Relaxed point defects in Al4SnO7 (Pmn21)

Each is one defect in a periodic cell, named by the atoms that it adds and removes. Nearby atoms may have rearranged, and its site needn't be the most stable one. Unless it was free, the lattice is the bulk crystal's, which may come from another functional.

N in place of one O atom (Al32NO55Sn8, charge +1), loosely relaxed in r2SCAN:
96
Lattice="0 -10.3546 0 0 -5.1773 9.9329 -12.64 0 0" pbc="T T T"
Al -11.095 -4.24 0.034
Al -1.543 -4.24 0.033
Al -9.496 -6.877 0.066
Al -3.144 -6.877 0.064
Al -9.499 -1.712 0.082
Al -3.142 -1.712 0.082
N 0 -8.751 0.297
O -11.065 -5.996 0.464
O -1.575 -5.996 0.461
O 0.001 -3.575 0.534
O -11.032 -0.888 0.455
O -1.609 -0.887 0.454
O -9.835 -8.46 0.826
O -2.805 -8.46 0.824
O -8.195 -6.135 0.838
O -4.446 -6.137 0.837
O -9.817 -3.303 0.849
O -2.824 -3.303 0.847
O -8.153 -0.995 0.823
O -4.49 -0.998 0.821
Sn 0.001 -7.028 1.171
Sn -0.001 -1.7 1.745
Al -7.84 -11.227 2.498
Al -4.802 -11.227 2.497
Al -7.84 -6.036 2.51
Al -4.802 -6.036 2.509
Al -9.409 -8.64 2.562
Al -3.233 -8.639 2.559
Al -9.396 -3.486 2.576
Al -3.245 -3.485 2.573
O -7.911 -9.512 2.93
O -4.73 -9.512 2.928
O -7.879 -4.325 2.947
O -4.762 -4.324 2.944
O -6.321 -6.786 2.987
O -6.321 -1.59 3.021
O -10.837 -9.229 3.287
O -1.804 -9.226 3.285
O -9.102 -7.044 3.32
O -3.541 -7.044 3.319
O -10.787 -4.165 3.285
O -1.854 -4.164 3.283
O -9.114 -1.872 3.308
O -3.529 -1.872 3.307
Sn -6.32 -8.619 4.211
Sn -6.32 -3.427 4.244
Al -9.556 -12.04 5.027
Al -3.085 -12.039 5.025
Al -11.123 -9.445 4.963
Al -1.517 -9.444 4.961
Al -9.558 -6.868 5.041
Al -3.082 -6.868 5.04
Al -11.117 -4.299 4.958
Al -1.523 -4.299 4.956
O -11.081 -11.174 5.344
O -1.56 -11.174 5.34
O -11.093 -6.022 5.365
O -1.545 -6.023 5.36
O 0 -8.741 5.504
O 0 -3.565 5.459
O -8.186 -11.393 5.788
O -4.454 -11.393 5.788
O -9.867 -8.468 5.81
O -2.773 -8.468 5.809
O -8.195 -6.192 5.79
O -4.442 -6.189 5.791
O -9.875 -3.282 5.788
O -2.764 -3.281 5.786
Sn -0.001 -12.061 6.616
Sn 0 -6.881 6.681
Al -4.803 -11.248 7.45
Al -9.37 -13.858 7.486
Al -3.269 -13.857 7.485
Al -7.837 -11.248 7.45
Al -9.399 -8.681 7.525
Al -3.24 -8.681 7.523
Al -7.839 -6.071 7.454
Al -4.8 -6.07 7.455
O -7.848 -4.341 7.848
O -4.791 -4.341 7.848
O -7.88 -9.533 7.863
O -4.76 -9.532 7.862
O -6.32 -11.976 7.964
O -6.319 -6.803 7.952
O -10.676 -14.643 8.243
O -1.962 -14.642 8.24
O -9.103 -12.259 8.282
O -3.535 -12.257 8.279
O -10.751 -9.383 8.301
O -1.889 -9.384 8.3
O -9.078 -7.09 8.294
O -3.56 -7.09 8.293
Sn -6.319 -13.836 9.153
Sn -6.32 -8.644 9.163
Al -11.018 -14.727 9.91
Al -1.622 -14.726 9.907

N in place of one O atom (Al32NO55Sn8, atomic moments summing to 0.7 μB), loosely relaxed in r2SCAN:
96
Lattice="0 -10.3546 0 0 -5.1773 9.9329 -12.64 0 0" pbc="T T T"
Al -11.114 -4.398 0.033
Al -3.108 -1.722 0.038
Al -9.509 -6.884 0.075
Al -3.106 -6.887 0.062
Al -9.53 -1.752 0.06
O -1.682 -6.004 0.42
O -11.044 -0.89 0.371
O -1.585 -0.876 0.357
O -10.954 -6.051 0.518
O -12.635 -3.587 0.453
O -12.626 -8.945 0.595
O -9.8 -8.536 0.765
O -2.755 -8.517 0.811
O -4.565 -6.403 0.816
O -8.058 -6.349 0.811
O -9.86 -3.326 0.834
O -2.783 -3.305 0.803
O -8.164 -1.062 0.805
O -4.464 -1.02 0.792
Sn -12.636 -1.804 1.622
Sn -12.534 -7.799 2.331
Al -7.855 -11.23 2.471
Al -4.775 -11.218 2.461
Al -9.441 -8.594 2.513
Al -3.194 -8.571 2.525
Al -7.817 -6.067 2.476
Al -4.817 -6.069 2.467
Al -9.41 -3.495 2.546
Al -3.222 -3.491 2.516
O -7.87 -4.337 2.848
O -4.762 -4.336 2.816
O -7.988 -9.525 2.937
O -4.622 -9.52 2.948
O -6.311 -11.901 2.985
O -6.314 -6.78 3.062
N -11.095 -9.009 3.197
O -1.631 -8.957 3.27
O -9.078 -7.03 3.32
O -3.535 -7.009 3.315
O -10.763 -4.142 3.332
O -1.877 -4.137 3.318
O -9.095 -1.887 3.304
O -3.542 -1.888 3.284
Sn -6.308 -3.442 4.136
Sn -6.328 -8.63 4.217
Al -9.55 -12.022 5.018
Al -3.106 -12.027 5.001
Al -11.171 -9.376 4.99
Al -1.531 -9.377 4.995
Al -9.56 -6.844 5.034
Al -3.112 -6.812 5.036
Al -11.115 -4.277 4.987
Al -1.526 -4.269 4.974
O -1.597 -11.112 5.246
O -11.066 -11.117 5.281
O -11.089 -6 5.409
O -1.578 -5.99 5.412
O -0.002 -3.54 5.47
O -0.038 -8.698 5.603
O -4.464 -11.355 5.765
O -8.188 -11.344 5.772
O -9.86 -8.453 5.795
O -2.848 -8.445 5.757
O -8.196 -6.168 5.784
O -4.486 -6.147 5.773
O -9.881 -3.243 5.807
O -2.768 -3.244 5.794
Sn -0.006 -12.019 6.601
Sn -0.013 -6.818 6.769
Al -7.847 -11.234 7.442
Al -4.8 -11.238 7.437
Al -4.817 -6.032 7.446
Al -9.425 -13.824 7.52
Al -3.229 -13.823 7.506
Al -9.418 -8.682 7.521
Al -3.249 -8.655 7.501
Al -7.863 -6.046 7.454
O -6.324 -11.962 7.939
O -7.88 -9.514 7.858
O -4.758 -9.519 7.86
O -6.334 -6.775 7.941
O -7.919 -4.334 7.881
O -4.742 -4.322 7.872
O -10.826 -14.499 8.223
O -1.831 -14.49 8.221
O -1.847 -9.273 8.23
O -9.094 -12.233 8.27
O -3.551 -12.237 8.264
O -10.765 -9.376 8.284
O -9.101 -7.081 8.27
O -3.57 -7.058 8.252
Sn -6.327 -8.615 9.139
Sn -6.328 -13.768 9.181
Al -11.07 -14.707 9.897
Al -1.533 -14.694 9.883
Al -1.523 -9.529 9.909

Tl in place of one Sn atom (Al32O56Sn7Tl, charge +1), loosely relaxed in r2SCAN:
96
Lattice="0 -10.3546 0 0 -5.1773 9.9329 -12.64 0 0" pbc="T T T"
Al -11.108 -4.29 0.036
Al -1.533 -4.289 0.036
Al -9.517 -6.893 0.081
Al -3.124 -6.895 0.08
Al -9.521 -1.714 0.076
Al -3.121 -1.715 0.079
O -11.05 -0.88 0.422
O -1.592 -0.88 0.424
O 0 -8.879 0.492
O -11.015 -6.005 0.484
O -1.628 -6.005 0.486
O 0 -3.586 0.533
O -9.869 -8.488 0.828
O -2.771 -8.488 0.827
O -8.126 -6.267 0.83
O -4.515 -6.267 0.828
O -9.838 -3.304 0.845
O -2.804 -3.306 0.845
O -8.163 -1.019 0.822
O -4.48 -1.02 0.822
Tl -12.637 -7.034 1.685
Sn -0.001 -1.731 1.697
Al -7.85 -11.232 2.495
Al -4.792 -11.233 2.494
Al -7.832 -6.063 2.503
Al -4.811 -6.062 2.502
Al -9.432 -8.628 2.555
Al -3.208 -8.626 2.555
Al -9.403 -3.493 2.564
Al -3.242 -3.494 2.563
O -7.946 -9.52 2.938
O -4.691 -9.521 2.942
O -7.877 -4.34 2.894
O -4.769 -4.338 2.888
O -6.321 -6.792 3.039
O -6.322 -1.581 3.011
O -10.895 -9.147 3.293
O -1.739 -9.135 3.289
O -9.104 -7.041 3.325
O -3.539 -7.039 3.323
O -10.77 -4.189 3.303
O -1.876 -4.191 3.303
O -9.109 -1.886 3.315
O -3.535 -1.888 3.315
Sn -6.32 -8.639 4.203
Sn -6.322 -3.444 4.184
Al -9.548 -12.036 5.033
Al -3.092 -12.035 5.031
Al -11.127 -9.423 4.978
Al -1.508 -9.419 4.974
Al -9.555 -6.855 5.045
Al -3.08 -6.854 5.043
Al -11.115 -4.297 4.974
Al -1.525 -4.297 4.971
O -11.071 -11.156 5.32
O -1.57 -11.152 5.313
O -11.095 -6.021 5.392
O -1.536 -6.024 5.382
O 0 -3.552 5.449
O -12.638 -8.726 5.545
O -8.187 -11.367 5.791
O -4.454 -11.369 5.792
O -9.851 -8.46 5.808
O -2.786 -8.46 5.806
O -8.198 -6.164 5.793
O -4.428 -6.154 5.797
O -9.878 -3.271 5.8
O -2.758 -3.269 5.801
Sn -0.003 -12.049 6.6
Sn -12.638 -6.875 6.706
Al -9.405 -13.839 7.513
Al -3.232 -13.839 7.512
Al -7.845 -11.24 7.458
Al -4.794 -11.24 7.458
Al -9.403 -8.671 7.529
Al -3.234 -8.672 7.528
Al -7.842 -6.055 7.46
Al -4.791 -6.054 7.462
O -7.886 -9.525 7.88
O -4.752 -9.525 7.88
O -6.317 -6.79 7.943
O -7.879 -4.331 7.87
O -4.757 -4.33 7.876
O -6.319 -11.972 7.955
O -1.874 -14.549 8.25
O -10.762 -14.549 8.252
O -9.105 -12.243 8.287
O -3.532 -12.242 8.285
O -10.77 -9.352 8.295
O -1.87 -9.358 8.294
O -9.085 -7.075 8.287
O -3.551 -7.076 8.288
Sn -6.32 -13.796 9.139
Sn -6.319 -8.621 9.151
Al -11.081 -14.705 9.917
Al -1.558 -14.706 9.916

Tl in place of one Sn atom (Al32O56Sn7Tl, atomic moments summing to 0.8 μB), loosely relaxed in r2SCAN:
96
Lattice="0 -10.3546 0 0 -5.1773 9.9329 -12.64 0 0" pbc="T T T"
Al -11.114 -4.288 0.014
Al -1.526 -4.287 0.012
Al -9.521 -6.88 0.074
Al -3.123 -6.881 0.071
Al -9.525 -1.707 0.068
Al -3.116 -1.708 0.067
O -10.987 -5.982 0.431
O -1.656 -5.982 0.429
O -11.042 -0.861 0.405
O -1.598 -0.863 0.404
O -0.002 -8.889 0.516
O -0.001 -3.561 0.513
O -9.847 -8.49 0.815
O -2.791 -8.488 0.815
O -8.115 -6.272 0.82
O -4.526 -6.273 0.819
O -9.842 -3.297 0.836
O -2.8 -3.298 0.834
O -8.155 -1.036 0.818
O -4.485 -1.036 0.818
Sn 0.001 -1.701 1.669
Tl -12.631 -6.982 1.783
Al -7.847 -11.237 2.49
Al -4.795 -11.237 2.489
Al -9.422 -8.644 2.54
Al -3.22 -8.644 2.539
Al -7.834 -6.066 2.491
Al -4.809 -6.066 2.49
Al -9.41 -3.494 2.552
Al -3.232 -3.494 2.551
O -7.921 -9.521 2.918
O -4.721 -9.52 2.917
O -7.881 -4.341 2.884
O -4.761 -4.34 2.88
O -6.321 -6.785 3.036
O -6.321 -1.59 3.011
O -10.844 -9.214 3.3
O -1.795 -9.209 3.297
O -9.103 -7.052 3.312
O -3.537 -7.051 3.309
O -10.766 -4.181 3.312
O -1.874 -4.182 3.309
O -9.106 -1.89 3.311
O -3.535 -1.889 3.309
Sn -6.322 -8.641 4.209
Sn -6.321 -3.458 4.187
Al -9.55 -12.043 5.03
Al -3.09 -12.044 5.027
Al -11.119 -9.447 4.976
Al -1.52 -9.446 4.974
Al -9.554 -6.863 5.031
Al -3.087 -6.863 5.03
Al -11.113 -4.299 4.978
Al -1.526 -4.299 4.976
O -11.07 -11.175 5.348
O -1.57 -11.174 5.344
O -11.09 -6.026 5.381
O -1.55 -6.027 5.376
O 0 -8.74 5.512
O 0 -3.567 5.464
O -8.184 -11.371 5.78
O -4.456 -11.373 5.779
O -9.852 -8.463 5.798
O -2.788 -8.463 5.796
O -8.196 -6.173 5.779
O -4.445 -6.173 5.779
O -9.867 -3.28 5.798
O -2.772 -3.28 5.795
Sn 0 -12.067 6.649
Sn 0 -6.897 6.717
Al -7.845 -11.237 7.449
Al -4.797 -11.237 7.447
Al -7.844 -6.048 7.446
Al -4.798 -6.048 7.445
Al -9.405 -13.837 7.515
Al -3.236 -13.838 7.512
Al -9.409 -8.658 7.521
Al -3.233 -8.658 7.519
O -7.896 -9.52 7.87
O -4.746 -9.521 7.868
O -6.321 -6.783 7.933
O -7.884 -4.332 7.864
O -4.758 -4.331 7.862
O -6.321 -11.959 7.952
O -10.774 -14.528 8.246
O -1.868 -14.529 8.244
O -9.096 -12.24 8.277
O -3.545 -12.241 8.274
O -10.794 -9.299 8.27
O -1.849 -9.301 8.268
O -9.081 -7.065 8.281
O -3.56 -7.065 8.279
Sn -6.321 -8.617 9.139
Sn -6.321 -13.792 9.16
Al -11.102 -14.674 9.917
Al -1.539 -14.676 9.914

Tl in place of one Sn atom (Al64O112Sn15Tl, charge -1), relaxed in r2SCAN:
192
Lattice="0 -10.3546 -9.9329 0 10.3546 -9.9329 12.64 0 -9.9329" pbc="T T T"
O 10.725 0.971 -26.476
Al 9.552 -1.687 -24.768
Al 11.107 0.865 -24.82
O 11.07 -0.848 -24.387
O 9.849 -3.289 -24.008
O 8.182 -1.008 -24.025
O 9.87 1.893 -23.987
Al 7.844 -0.861 -22.357
Al 9.425 -3.458 -22.279
Al 4.799 -0.877 -22.349
Al 9.408 1.706 -22.272
O 7.918 -4.335 -21.921
O 6.327 -1.604 -21.859
O 4.763 0.839 -21.932
O 7.888 0.855 -21.938
O 10.84 -4.039 -21.548
O 9.09 -1.862 -21.521
O 10.778 1.043 -21.519
O 9.097 3.303 -21.504
O 10.765 6.195 -21.518
Sn 6.337 -3.44 -20.652
Sn 6.307 1.748 -20.633
Al 11.112 -4.293 -19.87
Al 1.519 0.869 -19.869
Al 11.118 0.894 -19.853
Al 11.118 6.068 -19.851
Al 9.51 -6.882 -19.783
Al 3.122 -1.712 -19.792
Al 9.556 -1.675 -19.802
Al 9.553 3.492 -19.785
O 1.61 -0.87 -19.472
O 11.076 -0.823 -19.453
O 10.911 -5.944 -19.449
O 11.076 4.344 -19.441
O 9.824 -8.508 -19.057
O 8.056 -6.336 -19.061
O 2.817 1.846 -19.056
O 4.586 4.017 -19.061
O 9.859 -3.262 -19.035
O 4.498 -1.057 -19.043
O 8.191 -0.997 -19.046
O 9.866 1.895 -19.019
O 8.186 4.153 -19.024
O 9.839 7.044 -19.029
Sn 0.001 -1.633 -18.204
Al 4.788 -6.064 -17.356
Al 7.825 -6.095 -17.39
Al 4.806 -0.89 -17.374
Al 7.851 -0.882 -17.377
Al 4.816 4.26 -17.39
Al 7.852 4.29 -17.356
Al 9.401 -8.679 -17.338
Al 3.236 -3.491 -17.306
Al 9.417 -3.496 -17.325
Al 3.24 1.677 -17.337
Al 9.413 1.691 -17.302
Al 9.405 6.863 -17.307
O 7.897 -4.367 -17.003
O 4.76 -4.341 -16.955
O 4.774 0.833 -16.975
O 7.895 0.836 -16.95
O 4.744 5.989 -17.003
O 7.882 6.013 -16.955
O 6.331 -1.616 -16.87
O 6.303 -6.786 -16.826
O 6.337 3.569 -16.826
O 9.092 -7.082 -16.555
O 1.877 -4.178 -16.555
O 10.778 1.012 -16.552
O 3.549 3.274 -16.554
O 10.764 6.176 -16.555
O 9.094 8.463 -16.551
O 10.776 -4.137 -16.537
O 3.547 -1.891 -16.549
O 9.09 -1.902 -16.547
O 1.916 0.971 -16.541
O 9.115 3.289 -16.539
Sn 6.324 -8.647 -15.665
Sn 6.344 -3.472 -15.692
Sn 6.318 1.707 -15.665
Sn 6.297 6.883 -15.692
Al 1.53 -4.296 -14.887
Al 11.115 -4.293 -14.875
Al 1.534 0.865 -14.884
Al 11.115 0.879 -14.883
Al 1.525 6.062 -14.874
Al 11.112 6.058 -14.887
Al 3.084 -6.866 -14.818
Al 9.553 -6.876 -14.84
Al 3.09 -1.687 -14.833
Al 9.553 -1.699 -14.832
Al 3.086 3.479 -14.839
Al 9.557 3.488 -14.818
O 1.566 -6.014 -14.46
O 11.07 -6.017 -14.477
O 1.571 -0.848 -14.451
O 11.073 -0.845 -14.48
O 1.569 4.338 -14.477
O 11.075 4.34 -14.461
O 0.001 -3.571 -14.395
O 0 1.598 -14.41
O 4.456 -6.183 -14.084
O 8.194 -6.197 -14.079
O 2.793 -3.288 -14.075
O 9.856 -3.29 -14.052
O 4.458 -1.007 -14.089
O 8.191 -1.013 -14.083
O 2.77 1.893 -14.053
O 9.856 1.886 -14.064
O 4.444 4.159 -14.077
O 8.185 4.172 -14.085
O 2.783 7.065 -14.05
O 4.449 9.342 -14.081
Sn 0.001 -6.91 -13.16
Sn 0 -1.757 -13.156
Sn -0.001 3.436 -13.203
Al 4.788 -6.053 -12.413
Al 7.845 -6.056 -12.414
Al 4.797 -0.86 -12.421
Al 7.842 -0.878 -12.418
Al 4.796 4.3 -12.412
Al 7.853 4.302 -12.415
Al 3.237 -8.667 -12.341
Al 3.217 -3.458 -12.346
Al 9.399 -3.488 -12.339
Al 3.233 1.707 -12.338
Al 9.405 1.687 -12.341
Al 3.242 6.867 -12.337
O 4.724 -4.335 -11.988
O 7.876 -4.338 -11.999
O 7.878 0.838 -11.999
O 4.753 0.855 -12.003
O 4.766 6.018 -11.999
O 6.319 -6.773 -11.916
O 6.315 -1.604 -11.926
O 6.322 3.582 -11.917
O 1.873 -9.36 -11.612
O 3.557 -7.073 -11.59
O 1.801 -4.038 -11.616
O 3.552 -1.861 -11.585
O 9.077 -1.895 -11.582
O 1.862 1.044 -11.585
O 10.768 0.995 -11.611
O 3.544 3.303 -11.569
O 9.083 3.281 -11.591
O 1.876 6.195 -11.584
O 3.564 8.46 -11.58
Sn 6.305 -3.44 -10.719
Sn 6.335 1.749 -10.7
Al 1.53 -4.292 -9.938
Al 3.085 -1.673 -9.867
Al 9.52 -1.712 -9.861
Al 1.522 0.895 -9.92
Al 11.123 0.87 -9.935
Al 3.087 3.493 -9.851
Al 1.522 6.069 -9.917
Al 3.131 -6.882 -9.849
O 1.731 -5.943 -9.516
O 11.033 -0.87 -9.54
O 1.565 -0.822 -9.517
O 1.564 4.345 -9.507
O 0.001 -8.934 -9.373
O 0.001 -3.558 -9.421
O 0 1.627 -9.422
O 0 6.795 -9.421
O 2.782 -3.261 -9.101
O 8.144 -1.057 -9.112
O 4.45 -0.996 -9.11
O 2.774 1.897 -9.085
O 4.454 4.155 -9.091
O 2.802 7.044 -9.095
Sn 0 -1.75 -8.24
Sn -0.001 3.465 -8.219
Tl 0.001 -6.854 -7.784
Al 3.223 -3.495 -7.391
Al 4.79 -0.881 -7.442
Al 7.835 -0.891 -7.443
Al 3.227 1.691 -7.368
O 4.747 0.837 -7.016
O 7.867 0.832 -7.043
O 6.311 -1.615 -6.937
O 1.865 -4.137 -6.603
O 3.551 -1.902 -6.612
O 1.863 1.012 -6.619
O 3.526 3.29 -6.605
Al 3.087 -1.699 -4.898
Al 1.527 0.878 -4.95
O 1.567 -0.845 -4.546
O 0 -3.578 -4.426
O 0.001 1.602 -4.447
O 2.785 1.887 -4.131
Sn 0 -1.714 -3.248

Li in place of one Sn atom (Al32LiO56Sn7, charge +1), loosely relaxed in r2SCAN:
96
Lattice="0 -10.3546 0 0 -5.1773 9.9329 -12.64 0 0" pbc="T T T"
Al -10.925 -9.579 0.109
Al -9.463 -1.62 0.151
O -12.416 -8.574 0.431
O -1.751 -5.873 0.422
Al -10.683 -4.401 0.428
O -1.418 -0.674 0.355
O -11.063 -0.897 0.499
O -4.642 -6.338 0.611
O -12.361 -3.817 0.614
O -2.707 -8.378 0.718
O -4.345 -1.016 0.708
O -2.507 -3.151 0.768
O -8.206 -0.761 0.887
O -9.763 -8.516 0.96
O -9.68 -3.11 1.034
O -9.552 -5.763 1.089
Li -0.527 -6.8 1.419
Sn -12.626 -1.859 1.743
Al -5.007 -6.032 2.247
Al -4.772 -11.222 2.356
Al -3.279 -8.578 2.412
Al -3.171 -3.48 2.41
Al -8.275 -5.956 2.491
Al -7.813 -11.142 2.556
O -6.637 -6.685 2.603
O -4.761 -9.497 2.737
Al -9.437 -8.699 2.694
O -4.74 -4.324 2.651
Al -9.366 -3.318 2.748
O -7.927 -4.298 2.937
O -6.292 -1.601 2.88
O -7.875 -9.459 3.048
O -1.862 -9.078 3.215
O -3.793 -7.026 3.207
O -1.825 -4.121 3.223
O -3.559 -1.905 3.213
O -10.754 -9.449 3.443
O -10.759 -4.071 3.363
O -9.033 -12.117 3.474
O -9.226 -7.102 3.462
Sn -6.284 -8.449 4.07
Sn -6.196 -3.43 4.081
Al -3.126 -12.04 4.929
Al -1.566 -9.411 4.863
Al -3.189 -6.859 4.916
Al -1.529 -4.299 4.889
Al -11.098 -4.295 5.035
Al -11.168 -9.522 5.096
Al -9.566 -12.007 5.18
O -1.62 -11.146 5.222
Al -9.607 -6.97 5.214
O -1.629 -6.032 5.248
O -11.077 -6.013 5.45
O -11.126 -11.235 5.512
O -0.052 -8.738 5.466
O -0.015 -3.605 5.477
O -4.505 -11.383 5.681
O -2.817 -8.438 5.73
O -4.495 -6.145 5.739
O -2.772 -3.271 5.71
O -8.165 -6.375 5.871
O -9.817 -3.307 5.868
O -8.248 -11.31 5.966
O -9.985 -8.538 6.058
Sn -0.121 -6.886 6.635
Sn -0.159 -12.093 6.652
Al -3.166 -13.81 7.441
Al -4.753 -11.225 7.364
Al -4.729 -6.055 7.429
Al -9.253 -13.917 7.548
Al -3.099 -8.631 7.485
Al -7.78 -6.183 7.517
Al -7.774 -11.264 7.59
Al -9.364 -8.839 7.729
O -7.755 -4.441 7.839
O -4.599 -9.524 7.863
O -4.641 -4.342 7.88
O -6.229 -11.992 7.959
O -7.746 -9.547 8.002
O -6.216 -6.83 8.001
O -3.456 -12.197 8.148
O -1.723 -14.39 8.156
O -1.638 -9.164 8.202
O -3.411 -7.015 8.209
O -10.574 -14.569 8.397
O -8.942 -12.361 8.447
O -9.053 -7.177 8.4
O -10.428 -9.856 8.674
Sn -6.212 -13.858 9.158
Sn -6.125 -8.643 9.183
Al -1.44 -14.508 9.826
O -11.869 -12.397 9.859
Al -9.97 -12.233 9.881
Al -3.133 -11.961 9.886
Al -1.318 -9.457 9.87
Al -2.915 -6.77 9.915

Li in place of one Sn atom (Al64LiO112Sn15, charge -1), relaxed in r2SCAN:
192
Lattice="0 -10.3546 -9.9329 0 10.3546 -9.9329 12.64 0 -9.9329" pbc="T T T"
Sn 12.638 -1.664 -28.109
O 10.717 0.941 -26.478
Al 9.553 -1.685 -24.76
Al 11.109 0.862 -24.825
O 11.073 -0.85 -24.378
O 9.849 -3.289 -24.004
O 8.183 -1.009 -24.015
O 9.875 1.893 -23.988
Sn 12.639 -6.903 -23.109
Al 9.416 -3.467 -22.278
Al 4.797 -0.88 -22.342
Al 7.845 -0.867 -22.347
Al 9.413 1.702 -22.273
O 4.773 0.84 -21.935
O 7.89 0.851 -21.932
O 6.324 -1.604 -21.847
O 10.814 -4.078 -21.542
O 9.093 -1.87 -21.517
O 10.776 1.033 -21.514
O 9.099 3.299 -21.506
O 10.766 6.197 -21.511
Sn 6.332 -3.445 -20.644
Sn 6.313 1.742 -20.641
Al 11.117 -4.309 -19.866
Al 1.515 0.878 -19.871
Al 9.551 -6.872 -19.787
Al 3.101 -1.697 -19.788
Al 9.555 -1.69 -19.798
Al 11.115 0.886 -19.848
Al 9.555 3.491 -19.788
Al 11.117 6.067 -19.845
O 11.018 -5.996 -19.503
O 1.584 -0.854 -19.452
O 12.636 -3.545 -19.373
O 11.07 -0.832 -19.443
O 11.076 4.343 -19.436
O 9.826 -8.501 -19.06
O 8.14 -6.245 -19.055
O 2.81 1.858 -19.058
O 4.495 4.113 -19.052
O 9.859 -3.283 -19.033
O 4.478 -1.041 -19.041
O 8.187 -1.013 -19.046
O 9.863 1.895 -19.019
O 8.188 4.16 -19.033
O 9.849 7.056 -19.023
Sn 12.639 3.457 -18.15
Al 4.796 -6.057 -17.366
Al 7.848 -6.072 -17.385
Al 4.796 -0.877 -17.373
Al 7.845 -0.877 -17.38
Al 4.791 4.285 -17.383
Al 7.843 4.298 -17.367
Al 9.416 -8.671 -17.337
Al 3.237 -3.485 -17.304
Al 9.413 -3.482 -17.318
Al 3.223 1.687 -17.336
Al 9.408 1.697 -17.302
Al 9.403 6.868 -17.304
O 4.761 -4.336 -16.958
O 7.895 -4.348 -16.975
O 4.767 0.847 -16.983
O 7.887 0.842 -16.962
O 4.744 6.009 -16.975
O 7.878 6.018 -16.959
O 6.319 -6.779 -16.858
O 6.322 -1.603 -16.87
O 6.32 3.577 -16.859
O 9.098 -7.079 -16.551
O 1.876 -4.173 -16.554
O 10.762 6.18 -16.552
O 10.777 -4.107 -16.534
O 3.546 -1.887 -16.544
O 9.088 -1.886 -16.546
O 1.923 0.943 -16.543
O 10.774 1.027 -16.549
O 3.541 3.278 -16.548
O 9.099 3.295 -16.539
O 9.094 8.465 -16.542
Sn 6.333 -8.633 -15.682
Sn 6.335 -3.455 -15.684
Sn 6.306 1.722 -15.682
Sn 6.304 6.9 -15.683
Al 1.53 -4.294 -14.887
Al 11.117 -4.287 -14.878
Al 1.53 0.864 -14.89
Al 11.112 0.885 -14.882
Al 1.522 6.068 -14.877
Al 11.111 6.059 -14.886
Al 3.09 -6.864 -14.818
Al 9.559 -6.873 -14.838
Al 3.088 -1.683 -14.828
Al 9.554 -1.697 -14.83
Al 3.08 3.482 -14.835
Al 9.55 3.489 -14.821
O 1.568 -6.013 -14.466
O 11.075 -6.011 -14.484
O 11.072 -0.838 -14.48
O 1.565 4.344 -14.482
O 11.074 4.339 -14.468
O 0 -3.574 -14.39
O 1.567 -0.849 -14.443
O -0.001 1.598 -14.414
O 4.457 -6.18 -14.077
O 8.197 -6.197 -14.077
O 2.795 -3.288 -14.075
O 4.456 -1.004 -14.083
O 8.191 -1.017 -14.077
O 2.764 1.894 -14.053
O 9.853 1.89 -14.062
O 4.442 4.158 -14.074
O 8.185 4.173 -14.077
O 4.449 9.337 -14.074
O 9.859 -3.286 -14.046
O 2.779 7.069 -14.045
Sn 0.001 -1.754 -13.152
Sn -0.001 3.439 -13.214
Al 4.789 -6.053 -12.406
Al 7.848 -6.055 -12.413
Al 4.797 -0.863 -12.415
Al 7.844 -0.88 -12.412
Al 4.792 4.3 -12.41
Al 7.851 4.301 -12.407
Al 3.244 -8.667 -12.341
Al 3.221 -3.461 -12.347
Al 9.402 -3.484 -12.334
Al 3.227 1.704 -12.338
Al 9.397 1.689 -12.342
Al 3.236 6.871 -12.332
O 4.729 -4.334 -11.985
O 7.878 -4.336 -11.996
O 7.87 0.84 -12.002
O 4.752 0.855 -11.999
O 4.759 6.019 -11.994
O 7.903 6.021 -11.989
O 6.321 -6.772 -11.912
O 6.316 -1.603 -11.917
O 6.319 3.582 -11.911
O 1.892 -9.38 -11.612
O 3.555 -7.074 -11.585
O 1.81 -4.047 -11.614
O 3.551 -1.866 -11.584
O 9.084 -1.89 -11.574
O 1.864 1.033 -11.58
O 10.754 0.982 -11.614
O 3.54 3.3 -11.57
O 9.085 3.282 -11.585
O 1.871 6.2 -11.577
O 3.555 8.465 -11.573
Sn 6.307 -3.443 -10.713
Sn 6.329 1.742 -10.707
Al 3.087 -6.869 -9.855
Al 1.517 -4.302 -9.94
Al 3.082 -1.69 -9.866
Al 9.538 -1.699 -9.856
Al 1.524 0.886 -9.914
Al 11.125 0.878 -9.94
Al 3.084 3.492 -9.852
Al 1.522 6.068 -9.911
O 1.619 -5.991 -9.587
O 0 -8.818 -9.465
O 11.056 -0.855 -9.525
O 1.568 -0.831 -9.509
O 1.563 4.345 -9.501
O -0.001 1.616 -9.415
O -0.001 6.792 -9.411
Li -0.001 -6.923 -9.182
O 2.778 -3.283 -9.102
O 4.449 -1.014 -9.11
O 8.161 -1.045 -9.108
O 2.774 1.896 -9.084
O 4.451 4.16 -9.098
O 2.791 7.058 -9.09
Sn -0.001 -1.76 -8.231
Al 3.224 -3.481 -7.385
Al 4.794 -0.877 -7.444
Al 7.844 -0.88 -7.44
Al 3.232 1.698 -7.368
O 4.752 0.843 -7.029
O 7.873 0.844 -7.049
O 6.317 -1.604 -6.937
O 1.861 -4.108 -6.601
O 3.55 -1.886 -6.611
O 1.867 1.026 -6.615
O 3.54 3.295 -6.605
Al 3.085 -1.696 -4.895
Al 1.528 0.885 -4.948
O 1.568 -0.837 -4.544
O -0.001 -3.571 -4.422
O 0 1.608 -4.448
O 2.786 1.892 -4.128
Sn -0.001 -1.709 -3.249
